Relaxed structures from a DFT study of CH3C(CH2)(CH3)N adsorbed on Mo(110) precovered with 7.1 Cl per nm²

They can include metastable forms and reference structures, such as a clean host or a free molecule. Learned potentials proposed many of the starting structures, and made any amorphous part.

A slab (C4Cl8H8Mo64N), relaxed in rev-vdW-DF2 with the first 32 atoms held:
85
Lattice="10.9074 0 0 -3.6358 10.2836 0 0 0 25" pbc="T T F"
Mo 0 0 6
Mo 2.727 0 6
Mo 5.454 0 6
Mo 8.181 0 6
Mo -0.909 2.571 6
Mo 1.818 2.571 6
Mo 4.545 2.571 6
Mo 7.272 2.571 6
Mo -1.818 5.142 6
Mo 0.909 5.142 6
Mo 3.636 5.142 6
Mo 6.363 5.142 6
Mo -2.727 7.713 6
Mo 0 7.713 6
Mo 2.727 7.713 6
Mo 5.454 7.713 6
Mo 0.909 1.285 8.226
Mo 3.636 1.285 8.226
Mo 6.363 1.285 8.226
Mo 9.089 1.285 8.226
Mo 0 3.856 8.226
Mo 2.727 3.856 8.226
Mo 5.454 3.856 8.226
Mo 8.181 3.856 8.226
Mo -0.909 6.427 8.226
Mo 1.818 6.427 8.226
Mo 4.545 6.427 8.226
Mo 7.272 6.427 8.226
Mo -1.818 8.998 8.226
Mo 0.909 8.998 8.226
Mo 3.636 8.998 8.226
Mo 6.363 8.998 8.226
Mo 2.717 0.009 10.447
Mo 10.887 0.011 10.436
Mo 1.82 2.588 10.431
Mo 0.9 5.126 10.448
Mo 3.625 5.174 10.409
Mo 6.353 5.153 10.423
Mo -0.001 7.708 10.446
Mo 2.728 7.69 10.442
Mo 8.155 7.739 10.412
Mo 5.443 0.015 10.497
Mo 7.297 2.54 10.513
Mo 4.553 2.585 10.451
Mo 10.002 2.558 10.529
Mo -1.781 5.091 10.499
Mo 5.434 7.706 10.48
Mo 4.553 10.278 10.515
Mo 2.703 3.868 12.512
Mo -0.947 6.509 12.53
Mo 0.923 1.309 12.557
Mo 5.391 3.891 12.575
Mo 7.334 6.332 12.6
Mo -1.797 8.999 12.59
Mo 0.929 8.985 12.571
Mo 3.616 1.27 12.734
Mo 6.338 1.29 12.661
Mo 8.132 3.915 12.657
Mo 1.807 6.438 12.656
Mo 4.608 6.394 12.717
Mo 6.407 8.854 12.698
Mo 3.508 9.033 12.685
Mo 9.125 1.158 12.81
Mo 0.108 3.9 12.882
N 6.115 7.215 13.973
Cl 10.695 0.171 14.555
Cl 5.064 2.405 14.573
Cl 1.73 2.948 14.637
Cl 9.338 3.005 14.599
Cl 0.183 5.857 14.608
Cl 3.2 7.256 14.556
Cl -0.314 9.72 14.597
Cl 7.458 0.286 14.663
C 7.572 5.431 14.725
H 7.123 4.472 15.023
H 8.565 5.5 15.18
C 6.664 6.586 15.236
H -2.581 7.987 15.434
H 4.932 5.306 15.626
C 7.496 7.589 16.035
C 5.574 6.028 16.153
H 6.872 8.424 16.385
H 4.944 6.826 16.57
H 7.923 7.084 16.915
H 6.065 5.502 16.986

A slab (C4Cl8H8Mo64N), relaxed in rev-vdW-DF2 with the first 32 atoms held:
85
Lattice="10.9074 0 0 -3.6358 10.2836 0 0 0 25" pbc="T T F"
Mo 0 0 6
Mo 2.727 0 6
Mo 5.454 0 6
Mo 8.181 0 6
Mo -0.909 2.571 6
Mo 1.818 2.571 6
Mo 4.545 2.571 6
Mo 7.272 2.571 6
Mo -1.818 5.142 6
Mo 0.909 5.142 6
Mo 3.636 5.142 6
Mo 6.363 5.142 6
Mo -2.727 7.713 6
Mo 0 7.713 6
Mo 2.727 7.713 6
Mo 5.454 7.713 6
Mo 0.909 1.285 8.226
Mo 3.636 1.285 8.226
Mo 6.363 1.285 8.226
Mo 9.089 1.285 8.226
Mo 0 3.856 8.226
Mo 2.727 3.856 8.226
Mo 5.454 3.856 8.226
Mo 8.181 3.856 8.226
Mo -0.909 6.427 8.226
Mo 1.818 6.427 8.226
Mo 4.545 6.427 8.226
Mo 7.272 6.427 8.226
Mo -1.818 8.998 8.226
Mo 0.909 8.998 8.226
Mo 3.636 8.998 8.226
Mo 6.363 8.998 8.226
Mo 5.453 0.013 10.424
Mo 7.298 2.587 10.43
Mo 9.982 2.574 10.418
Mo 0.911 5.126 10.427
Mo 9.101 5.096 10.434
Mo 6.357 5.157 10.434
Mo -2.725 7.731 10.438
Mo -0.014 7.699 10.426
Mo 1.847 2.56 10.514
Mo 4.537 2.586 10.47
Mo 3.611 5.145 10.476
Mo 2.726 7.714 10.489
Mo 5.433 7.733 10.55
Mo -3.635 10.281 10.459
Mo -0.904 10.277 10.504
Mo 4.558 10.274 10.486
Mo 6.342 1.28 12.492
Mo -0.893 6.471 12.513
Mo 0.843 1.294 12.553
Mo 5.469 3.836 12.591
Mo 2.706 3.88 12.646
Mo 7.35 6.331 12.595
Mo 1.852 6.411 12.627
Mo 0.906 8.985 12.574
Mo 9.141 1.277 12.66
Mo -0.004 3.837 12.658
Mo 8.104 3.89 12.681
Mo 4.627 6.436 12.721
Mo 6.439 8.899 12.745
Mo -1.852 9.034 12.733
Mo 3.511 9.101 12.806
Mo 3.683 1.256 12.87
N 6.151 7.188 13.959
Cl -0.408 7.888 14.537
Cl 5.46 0.166 14.588
Cl 1.911 0.57 14.64
Cl 9.406 2.951 14.58
Cl 4.12 3.13 14.589
Cl 1.314 4.696 14.616
Cl 3.207 7.298 14.592
Cl 5.21 9.981 14.602
C 7.725 5.567 14.752
H 7.38 4.579 15.096
H 8.736 5.73 15.15
C 6.714 6.646 15.253
H -2.802 8.321 15.444
H 5.066 5.254 15.625
C 7.397 7.753 16.056
C 5.656 6.011 16.156
H 6.649 8.455 16.454
H 4.971 6.765 16.569
H 7.943 7.31 16.902
H 6.172 5.518 16.995

A slab (C4Cl8H8Mo64N), relaxed in rev-vdW-DF2 with the first 32 atoms held:
85
Lattice="10.9074 0 0 -3.6358 10.2836 0 0 0 25" pbc="T T F"
Mo 0 0 6
Mo 2.727 0 6
Mo 5.454 0 6
Mo 8.181 0 6
Mo -0.909 2.571 6
Mo 1.818 2.571 6
Mo 4.545 2.571 6
Mo 7.272 2.571 6
Mo -1.818 5.142 6
Mo 0.909 5.142 6
Mo 3.636 5.142 6
Mo 6.363 5.142 6
Mo -2.727 7.713 6
Mo 0 7.713 6
Mo 2.727 7.713 6
Mo 5.454 7.713 6
Mo 0.909 1.285 8.226
Mo 3.636 1.285 8.226
Mo 6.363 1.285 8.226
Mo 9.089 1.285 8.226
Mo 0 3.856 8.226
Mo 2.727 3.856 8.226
Mo 5.454 3.856 8.226
Mo 8.181 3.856 8.226
Mo -0.909 6.427 8.226
Mo 1.818 6.427 8.226
Mo 4.545 6.427 8.226
Mo 7.272 6.427 8.226
Mo -1.818 8.998 8.226
Mo 0.909 8.998 8.226
Mo 3.636 8.998 8.226
Mo 6.363 8.998 8.226
Mo 1.807 2.591 10.421
Mo 0.9 5.125 10.439
Mo 6.35 5.147 10.449
Mo 3.64 5.162 10.433
Mo 2.716 7.696 10.439
Mo 8.152 7.755 10.435
Mo 5.472 0.011 10.464
Mo 8.187 0 10.467
Mo -0.894 2.561 10.504
Mo 4.55 2.57 10.45
Mo 7.275 2.573 10.515
Mo -1.784 5.097 10.494
Mo -0.014 7.714 10.454
Mo 5.428 7.715 10.479
Mo -3.636 10.282 10.457
Mo -0.929 10.277 10.458
Mo 2.722 3.886 12.536
Mo -0.994 6.498 12.526
Mo 1.008 1.319 12.621
Mo 3.667 1.334 12.554
Mo 9.07 1.25 12.604
Mo 7.304 6.349 12.583
Mo 1.788 6.402 12.646
Mo 0.885 9.005 12.569
Mo 6.357 1.263 12.694
Mo 5.448 3.909 12.703
Mo 8.154 3.909 12.669
Mo 4.534 6.457 12.694
Mo 6.342 8.869 12.713
Mo -1.789 9.028 12.732
Mo 3.533 9.059 12.678
Mo 0.08 3.88 12.87
N 6.073 7.189 13.968
C 6.911 4.997 14.513
Cl 3.121 7.346 14.535
Cl 4.959 2.143 14.582
Cl 1.68 2.948 14.624
Cl 9.389 2.922 14.596
Cl 0.151 5.794 14.578
Cl -3.279 10.077 14.556
Cl 7.606 0.253 14.666
H 5.937 4.441 14.652
Cl -0.177 9.127 14.771
H -2.341 7.274 15.135
H 7.601 4.463 15.181
C 6.554 6.396 15.15
H 4.614 5.629 15.843
C 7.763 7.032 15.842
C 5.479 6.189 16.225
H 7.463 7.953 16.362
H 8.168 6.332 16.589
H 5.131 7.156 16.619
H 5.92 5.613 17.053

A slab (C4Cl8H8Mo64N), relaxed in rev-vdW-DF2 with the first 32 atoms held:
85
Lattice="10.9074 0 0 -3.6358 10.2836 0 0 0 25" pbc="T T F"
Mo 0 0 6
Mo 2.727 0 6
Mo 5.454 0 6
Mo 8.181 0 6
Mo -0.909 2.571 6
Mo 1.818 2.571 6
Mo 4.545 2.571 6
Mo 7.272 2.571 6
Mo -1.818 5.142 6
Mo 0.909 5.142 6
Mo 3.636 5.142 6
Mo 6.363 5.142 6
Mo -2.727 7.713 6
Mo 0 7.713 6
Mo 2.727 7.713 6
Mo 5.454 7.713 6
Mo 0.909 1.285 8.226
Mo 3.636 1.285 8.226
Mo 6.363 1.285 8.226
Mo 9.089 1.285 8.226
Mo 0 3.856 8.226
Mo 2.727 3.856 8.226
Mo 5.454 3.856 8.226
Mo 8.181 3.856 8.226
Mo -0.909 6.427 8.226
Mo 1.818 6.427 8.226
Mo 4.545 6.427 8.226
Mo 7.272 6.427 8.226
Mo -1.818 8.998 8.226
Mo 0.909 8.998 8.226
Mo 3.636 8.998 8.226
Mo 6.363 8.998 8.226
Mo 5.444 0.011 10.42
Mo 4.555 2.559 10.439
Mo -1.807 5.122 10.433
Mo 6.349 5.156 10.435
Mo -0.023 7.726 10.449
Mo 7.271 10.275 10.418
Mo 8.175 0.006 10.473
Mo -0.881 2.576 10.465
Mo 1.823 2.575 10.458
Mo 7.257 2.557 10.478
Mo 0.905 5.147 10.501
Mo 3.659 5.133 10.49
Mo -2.711 7.721 10.465
Mo 2.743 7.712 10.512
Mo 5.446 7.702 10.452
Mo -0.929 10.27 10.47
Mo 3.758 1.284 12.534
Mo 8.255 3.897 12.538
Mo 7.266 6.397 12.525
Mo 9.122 1.268 12.59
Mo 2.733 3.879 12.607
Mo 1.81 6.428 12.577
Mo 3.554 9.049 12.572
Mo 6.347 8.984 12.639
Mo 0.882 1.282 12.667
Mo 5.517 3.847 12.675
Mo 0.009 3.851 12.695
Mo -0.895 6.459 12.739
Mo -1.846 8.999 12.671
Mo 0.915 9.01 12.735
Mo 6.427 1.298 12.755
Mo 4.605 6.415 12.867
N -0.529 8.084 13.987
Cl 4.881 2.209 14.587
Cl 1.277 2.816 14.617
Cl -1.383 4.72 14.593
Cl 6.18 5.425 14.597
Cl 2.945 5.576 14.614
Cl 4.806 8.335 14.573
Cl -3.18 9.876 14.566
Cl 8.039 1.417 14.783
C 1.562 8.771 14.879
H 2.296 8.029 15.205
C 0.14 8.352 15.319
H 1.864 9.749 15.281
H 3.031 0.12 15.506
H 0.614 6.252 15.7
C -0.515 9.488 16.107
C 0.139 7.105 16.198
H -0.89 6.826 16.473
H -1.507 9.205 16.483
H 0.127 9.713 16.973
H 0.701 7.319 17.121

A slab (Cl8Mo64), relaxed in rev-vdW-DF2 with the first 32 atoms held:
72
Lattice="10.9074 0 0 -3.6358 10.2836 0 0 0 25" pbc="T T F"
Mo 0 0 6
Mo 2.727 0 6
Mo 5.454 0 6
Mo 8.181 0 6
Mo -0.909 2.571 6
Mo 1.818 2.571 6
Mo 4.545 2.571 6
Mo 7.272 2.571 6
Mo -1.818 5.142 6
Mo 0.909 5.142 6
Mo 3.636 5.142 6
Mo 6.363 5.142 6
Mo -2.727 7.713 6
Mo 0 7.713 6
Mo 2.727 7.713 6
Mo 5.454 7.713 6
Mo 0.909 1.285 8.226
Mo 3.636 1.285 8.226
Mo 6.363 1.285 8.226
Mo 9.089 1.285 8.226
Mo 0 3.856 8.226
Mo 2.727 3.856 8.226
Mo 5.454 3.856 8.226
Mo 8.181 3.856 8.226
Mo -0.909 6.427 8.226
Mo 1.818 6.427 8.226
Mo 4.545 6.427 8.226
Mo 7.272 6.427 8.226
Mo -1.818 8.998 8.226
Mo 0.909 8.998 8.226
Mo 3.636 8.998 8.226
Mo 6.363 8.998 8.226
Mo 2.686 0 10.442
Mo 5.429 0.005 10.426
Mo 4.541 2.561 10.442
Mo -2.724 7.729 10.445
Mo 0.005 7.733 10.401
Mo -3.626 10.264 10.418
Mo 8.176 -0.001 10.474
Mo -0.906 2.577 10.493
Mo 1.812 2.574 10.469
Mo 7.251 2.572 10.497
Mo 0.916 5.134 10.499
Mo 3.653 5.137 10.5
Mo 6.352 5.147 10.455
Mo -1.807 5.151 10.454
Mo 2.761 7.692 10.499
Mo 5.456 7.706 10.49
Mo 3.698 1.284 12.529
Mo 7.248 6.381 12.536
Mo 9.178 1.228 12.562
Mo -0.941 6.444 12.63
Mo 1.72 6.522 12.584
Mo -1.739 8.918 12.579
Mo 0.902 8.996 12.59
Mo 3.526 9.093 12.575
Mo 0.874 1.259 12.7
Mo 0.004 3.841 12.665
Mo 8.2 3.825 12.693
Mo 2.731 3.883 12.651
Mo 5.432 3.885 12.664
Mo 6.359 9.029 12.691
Mo 6.393 1.282 12.753
Mo 4.572 6.426 12.89
Cl 8.053 1.99 14.595
Cl 4.846 2.133 14.578
Cl 1.251 2.828 14.617
Cl -1.239 4.973 14.595
Cl 6.143 5.427 14.62
Cl 2.819 5.699 14.612
Cl 4.758 8.42 14.579
Cl -2.877 9.715 14.584
